Relaxed surfaces of Li2HfI6 (R-3)

Miller indices refer to the conventional cell with roughly a = 7.2 Å, c = 19.6 Å. A slab's termination, or an adsorbate's site, needn't be the most stable one. Unless it was free, the lattice is the bulk crystal's, which may come from another functional.

A (0001) slab (2 Hf, 12 I and 4 Li atoms), relaxed in r2SCAN+D3(BJ):
18
Lattice="7.2041 0 0 -3.602 6.2389 0 0 0 25.1438" pbc="T T F"
I 1.153 2.005 7.487
I -2.442 4.238 7.487
I 1.289 6.235 7.487
Li 3.602 2.08 9.146
Hf 0 0 9.156
Li 0 4.159 9.161
I 2.313 0.008 10.82
I 6.04 1.999 10.82
I 2.453 4.232 10.82
I 1.164 2.16 14.323
I -2.313 4.151 14.323
I 1.149 6.167 14.323
Li 0 0 15.983
Li 3.602 2.08 15.998
Hf 0 4.159 15.988
I -1.153 2.154 17.657
I 2.313 4.164 17.657
I -1.16 6.16 17.657

A (10-17) slab (4 Hf, 24 I and 8 Li atoms), relaxed in r2SCAN+D3(BJ):
36
Lattice="7.2041 0 0 -3.602 16.0744 0 0 0 27.645" pbc="T T F"
I 2.223 14.796 7.579
I 2.165 0.751 8.21
I 5.964 2.45 9.176
Li -0.068 14.64 9.195
Hf 3.545 15.959 9.787
I 2.413 4.556 10.112
I -2.368 13.514 10.363
Li 3.564 1.938 10.734
I -1.309 6.351 10.969
I 1.314 15.363 11.47
Li -0.032 3.713 11.561
I 2.444 8.189 11.825
I 1.151 1.071 12.124
Hf 3.58 5.653 12.478
I -1.135 10.2 12.8
I 4.734 3.133 13.14
Li -0.002 7.534 13.366
I 2.342 12.003 13.672
I 1.26 4.947 13.973
Li 3.604 9.416 14.279
I -1.132 13.818 14.505
I 4.737 6.75 14.845
Hf 0.023 11.298 15.167
I 2.451 15.88 15.521
I 1.158 8.761 15.82
Li 3.634 13.238 16.084
I 2.288 1.587 16.175
I -2.293 10.6 16.676
Li 0.038 15.012 16.911
I 5.97 3.436 17.282
I 1.189 12.394 17.533
Hf 0.057 0.992 17.858
Li 3.67 2.311 18.45
I -2.362 14.5 18.469
I 5.039 0.126 19.435
I 1.379 2.154 20.066

A (01-15) slab (4 Hf, 24 I and 8 Li atoms), relaxed in r2SCAN+D3(BJ):
36
Lattice="7.2041 0 0 3.602 12.4334 0 0 0 30.2477" pbc="T T F"
I 8.535 12.159 7.557
I 5.006 10.22 8.478
Li 0.034 0.087 9.13
I 8.423 8.693 9.671
Hf 7.224 11.314 9.913
I 2.317 1.374 10.144
I 4.759 6.729 10.886
Li 3.616 9.428 11.139
I 9.458 12.157 11.478
I 8.492 5.084 11.996
Li 7.217 7.776 12.193
I 6.031 10.461 12.399
I 4.755 3.398 13.116
Hf 3.602 5.991 13.395
I 9.644 8.575 13.699
I 1.147 1.544 14.361
Li 7.198 4.266 14.54
I 5.923 6.926 14.753
I 8.485 12.277 15.495
Li 3.608 2.504 15.708
I 2.455 5.226 15.887
I 4.765 10.628 16.548
Hf 7.204 0.779 16.852
I 6.051 3.372 17.132
I 8.378 8.743 17.849
Li 7.191 11.428 18.054
I 2.314 1.686 18.251
I 4.95 7.046 18.769
Li 3.588 9.775 19.109
I 6.047 0.041 19.361
I 8.489 5.396 20.103
Hf 7.184 7.889 20.335
I 5.985 10.51 20.576
Li 3.568 6.683 21.118
I 9.403 8.984 21.77
I 5.873 7.045 22.69

A (10-14) slab (3 Hf, 18 I and 6 Li atoms), relaxed in r2SCAN+D3(BJ):
27
Lattice="7.2041 0 0 0 10.7547 0 0 0 28.0152" pbc="T T F"
I 5.84 10.104 7.535
I 2.182 1.156 8.649
Li 3.548 9.548 9.061
I 1.248 8.169 9.912
I 5.985 2.566 10.013
Hf 7.163 10.682 9.961
Li 3.59 1.666 11.399
I 2.44 4.351 11.442
I 4.932 9.683 11.443
I 1.165 0.489 12.523
Li 7.187 3.181 12.651
I 5.923 5.866 12.728
I 4.747 2.214 14.028
Hf 3.602 4.826 14.008
I 2.457 7.437 13.987
I 1.281 3.785 15.287
Li 0.017 6.471 15.364
I 6.039 9.162 15.492
I 4.764 5.3 16.574
Li 3.614 7.985 16.616
I 2.272 10.723 16.573
I 1.219 7.085 18.002
I 5.956 1.482 18.103
Hf 0.041 9.724 18.054
Li 3.656 0.103 18.954
I 5.022 8.495 19.367
I 1.364 10.302 20.48

A (2-1-19) slab (6 Hf, 36 I and 12 Li atoms), relaxed in r2SCAN+D3(BJ):
54
Lattice="12.4778 0 0 -2.0796 12.7765 0 0 0 28.6682" pbc="T T F"
I 4.174 2.828 7.599
I 8.325 2.812 7.588
I 2.043 6.19 9.281
I 10.458 6.192 9.281
I 6.263 5.788 9.354
Hf 6.256 2.821 9.514
Li 10.054 3.475 9.646
Li 2.456 3.475 9.67
I 6.234 0.118 9.8
I 0.009 3.26 11.17
I 0.015 9.011 11.209
Hf 0.013 6.182 11.296
Li 4.31 6.081 11.413
Li 8.22 6.087 11.404
I 4.264 9.047 11.369
I 8.234 9.074 11.357
I 8.234 3.128 11.636
I 4.296 3.153 11.65
I 10.445 12.13 13.245
I 1.985 6.133 13.329
I 10.521 6.137 13.335
Li 10.378 9.169 13.338
I 6.26 11.992 13.272
I 2.011 12.103 13.264
Hf 6.247 9.139 13.406
Li 2.1 9.15 13.362
I 6.273 6.298 13.599
I 2.045 2.251 15.069
I 6.334 2.417 15.339
I 10.275 2.412 15.333
Hf -0.008 12.187 15.263
Li 4.138 12.175 15.306
Li 8.339 12.157 15.331
I 4.228 9.223 15.404
I 8.272 9.196 15.424
I -0.021 9.334 15.397
I 0.084 5.421 17.032
I 4.022 5.397 17.018
Li 0.099 2.462 17.265
Li 4.008 2.469 17.255
I -1.995 12.251 17.311
I 1.975 12.279 17.299
Hf 8.305 2.368 17.372
I 8.31 5.29 17.498
I 6.224 12.315 17.459
I 2.085 8.431 18.868
Li 5.863 5.074 18.998
Li 10.743 5.075 19.023
Hf 2.063 5.728 19.154
I 2.056 2.761 19.314
I 6.275 2.36 19.387
I 10.339 2.357 19.387
I -0.006 5.737 21.081
I 4.145 5.721 21.069

A (20-25) slab (5 Hf, 30 I and 10 Li atoms), relaxed in r2SCAN+D3(BJ):
45
Lattice="7.2041 0 0 -3.602 17.146 0 0 0 30.1167" pbc="T T F"
I 2.235 17.117 7.492
Li -0.06 16.225 8.845
I 2.181 1.47 8.993
I -2.359 14.686 9.361
I -1.342 10.392 9.996
Hf 3.558 17.119 9.991
I 5.986 2.529 10.645
I 1.315 15.816 11.196
Li 3.573 9.469 11.363
I 2.219 11.86 11.495
Li 3.587 1.329 11.779
I 1.256 7.951 11.869
I 2.439 3.924 12.454
Hf -0.018 10.394 12.494
I -2.443 17.067 12.607
I -1.196 12.95 13.127
Li -0.019 2.507 13.357
I 4.951 9.094 13.713
I 5.923 5.094 14.057
Li 3.61 11.791 14.324
I 4.744 1.243 14.466
I 2.412 14.358 15.003
Hf 3.602 3.784 15.058
I 1.19 10.355 15.113
I 2.46 6.325 15.651
Li -0.008 12.922 15.792
I 1.281 2.473 16.059
I -1.349 15.619 16.403
Li 0.019 5.06 16.76
I -2.406 11.763 16.99
I -1.159 7.646 17.51
Hf 3.62 14.32 17.623
I 4.765 3.643 17.663
I 2.346 16.762 18.248
Li 3.617 6.238 18.337
I 1.383 12.853 18.621
Li 0.029 15.244 18.754
I 2.287 8.897 18.921
I 1.219 5.039 19.472
Hf 0.044 7.595 20.126
I -2.26 14.321 20.121
I -1.243 10.027 20.756
I 5.024 6.097 21.124
Li 3.662 8.489 21.271
I 1.367 7.596 22.625

A (01-12) slab (3 Hf, 18 I and 6 Li atoms), relaxed in r2SCAN+D3(BJ):
27
Lattice="7.2041 0 0 0 7.9853 0 0 0 30.8157" pbc="T T F"
I 1.314 1.238 7.485
Li 3.615 2.287 8.727
I 5.918 3.863 9.105
I 4.976 7.918 9.153
Hf 0.009 1.514 9.981
I 1.194 7.031 10.886
I 2.247 2.96 11.012
Li 3.594 0.359 11.9
I 6.028 1.823 12.587
I 4.746 5.824 12.824
Li 0.004 7.295 13.576
I 2.431 0.696 14.565
I 1.281 4.798 14.575
Hf 3.602 6.222 15.408
I 5.923 7.646 16.241
I 4.773 3.762 16.25
Li 7.2 5.148 17.239
I 2.458 6.62 17.991
I 1.176 2.635 18.228
Li 3.61 4.099 18.916
I 4.957 1.498 19.804
I 6.01 5.413 19.93
Hf 7.195 2.944 20.834
I 1.286 0.595 21.71
I 2.228 4.526 21.663
Li 3.589 2.171 22.089
I 5.89 3.22 23.33

A (10-11) slab (3 Hf, 18 I and 6 Li atoms), relaxed in r2SCAN+D3(BJ):
27
Lattice="7.2041 0 0 -3.602 7.1268 0 0 0 31.728" pbc="T T F"
I 5.877 0.848 7.452
I -2.335 5.027 8.354
Li -0.019 6.631 8.393
I 2.231 1.694 9.353
Hf 3.597 7.099 9.797
I 1.344 5.469 10.471
I 6.029 2.142 11.292
Li 3.611 0.643 11.92
I -2.404 6.148 12.232
I 2.437 2.834 13.467
Li 0 1.198 13.841
I 1.151 6.769 14.431
I -1.288 3.405 15.37
Hf 3.602 1.821 15.864
I 1.288 0.237 16.358
I 2.451 3.999 17.297
Li 0 2.443 17.888
I 4.768 0.807 18.261
I -1.198 4.619 19.496
Li 3.593 2.998 19.808
I 1.175 1.5 20.436
I 2.258 5.299 21.257
Hf 0.005 3.669 21.931
I 4.973 1.947 22.375
Li 3.621 4.137 23.335
I -1.267 5.741 23.374
I 1.327 2.793 24.276

A (02-21) slab (4 Hf, 24 I and 8 Li atoms), relaxed in r2SCAN+D3(BJ):
36
Lattice="7.2041 0 0 -3.602 13.7909 0 0 0 28.7266" pbc="T T F"
I 4.907 5.161 7.426
I 2.297 8.21 7.873
Li 0.001 6.604 8.172
I 1.372 4.617 9.483
Hf 3.603 6.401 9.611
I -1.368 8.146 9.984
I 1.267 11.596 10.535
I 2.288 0.86 10.994
Li 3.591 13.027 11.26
I 4.802 4.487 11.405
Li -0.007 6.08 11.9
I 2.414 7.711 11.882
I -2.256 11.087 12.654
Hf -0.005 12.849 12.725
I 5.846 0.78 13.086
I 1.173 4.153 13.72
Li 3.603 5.782 13.735
I -1.199 7.394 14.206
I 1.199 10.94 14.521
I 2.429 0.391 15.006
Li 3.601 12.552 14.992
I 4.96 3.764 15.641
Hf 0.005 5.485 16.002
I 2.256 7.247 16.072
I -2.414 10.623 16.844
Li 0.007 12.254 16.827
I 6.004 0.057 17.322
Li 3.613 5.308 17.466
I 1.314 3.684 17.732
I -1.267 6.738 18.192
I 1.368 10.188 18.742
Hf 3.601 11.934 19.116
I -1.372 13.718 19.243
Li -0.001 11.73 20.554
I -2.297 10.124 20.854
I 2.297 13.173 21.301

A (11-26) slab (5 Hf, 30 I and 10 Li atoms), relaxed in r2SCAN+D3(BJ):
45
Lattice="10.7547 0 0 -4.8257 11.5069 0 0 0 30.5003" pbc="T T F"
I 2.551 5.598 7.34
I 1.029 2.807 9.837
I -0.521 6.438 9.82
Hf 2.227 5.461 10.029
I -1.772 10.571 10.042
I 4.761 4.301 10.523
I 3.143 8.098 10.52
Li 3.447 1.856 10.649
Li 0.471 8.855 10.57
I 7.131 7.628 12.286
I 5.603 11.268 12.308
I 8.565 3.586 12.439
Li 0.573 2.617 12.736
Li -0.962 6.251 12.703
Hf -2.576 10.205 12.831
I 1.698 5.235 12.945
I 0.014 9.092 13.286
I 3.26 1.322 13.358
I 7.097 0.785 14.877
I 5.526 4.483 14.853
I 3.816 8.378 14.903
Li 6.527 7.21 15.221
Hf 8.136 3.412 15.25
Li 4.919 11.12 15.28
I -0.009 2.341 15.647
I -1.58 6.039 15.623
I -3.124 9.952 15.598
I 2.257 5.502 17.142
I 0.677 9.238 17.215
I 3.819 1.588 17.555
Hf 3.267 8.126 17.669
Li 6.479 0.573 17.797
Li 4.944 4.207 17.764
I 7.706 3.238 18.061
I 5.843 7.063 18.192
I 4.315 10.703 18.215
Li 2.07 4.968 19.852
Li 0.22 9.476 19.931
I 0.755 2.523 19.977
I -2.451 10.232 19.981
Hf 3.289 1.363 20.471
I 2.464 7.76 20.458
I 6.038 0.386 20.68
I 4.488 4.017 20.664
I 2.966 1.226 23.16

A (2-1-16) slab (5 Hf, 30 I and 10 Li atoms), relaxed in r2SCAN+D3(BJ):
45
Lattice="10.7547 0 0 -4.8257 11.5069 0 0 0 28.9237" pbc="T T F"
I 0.991 4.909 7.559
I -0.587 8.768 7.556
I 8.098 5.683 9.156
Hf -0.149 6.696 9.43
Li 1.815 3.37 9.722
Li -1.092 10.427 9.722
I 6.091 0.369 9.899
I 4.481 4.07 9.918
I 2.56 7.816 9.865
I 2.301 0.943 11.196
I 0.476 4.823 11.584
I -1.015 8.453 11.59
Hf 4.918 2.057 11.894
Li 3.175 5.957 11.938
Li 1.672 9.587 11.919
I 7.487 3.13 12.39
I 4.349 10.757 12.45
I 5.882 7.056 12.468
I 5.28 0.047 13.857
I 3.756 3.71 13.882
I 2.222 7.693 14.105
Li 8.04 1.079 14.461
Li 6.437 4.992 14.463
Hf 4.826 8.789 14.462
I -3.326 9.885 14.818
I -0.034 2.362 15.042
I -1.557 6.024 15.066
I 6.99 2.941 16.533
I 5.303 6.821 16.474
I 3.769 10.522 16.456
Li 0.547 0.114 16.986
Hf -1.196 4.015 17.029
Li -2.776 7.991 17.005
I 3.246 1.248 17.34
I -0.088 9.125 17.334
I 1.421 5.129 17.727
I -0.759 2.002 19.005
I -2.368 5.702 19.025
I -3.663 9.762 19.058
Li 1.907 2.701 19.202
Li -0.012 7.151 19.201
Hf -0.954 10.882 19.494
I 6.379 0.389 19.767
I 2.731 1.162 21.365
I -0.517 8.811 21.367

A (0001) slab (3 Hf, 18 I and 6 Li atoms), relaxed in r2SCAN+D3(BJ) with the first 9 atoms held:
27
Lattice="7.2041 0 0 -3.602 6.2389 0 0 0 31.9603" pbc="T T F"
I 1.167 2.161 14.317
I -2.314 4.148 14.317
I 1.147 6.169 14.317
Li 0 0 15.967
Li 3.602 2.08 15.993
Hf 0 4.159 15.98
I -1.147 2.15 17.644
I 2.314 4.171 17.644
I -1.167 6.157 17.644
I 1.153 2.005 7.487
I -2.442 4.238 7.487
I 1.289 6.235 7.487
Li 3.602 2.08 9.146
Hf 0 0 9.156
Li 0 4.159 9.161
I 2.313 0.008 10.82
I 6.04 1.999 10.82
I 2.453 4.232 10.82
I 4.766 0.081 21.14
I 1.289 2.071 21.14
I 4.751 4.087 21.14
Li 0 0 22.815
Hf 3.602 2.08 22.804
Li 0 4.159 22.799
I 2.449 0.075 24.474
I 5.915 2.084 24.474
I 2.442 4.08 24.474
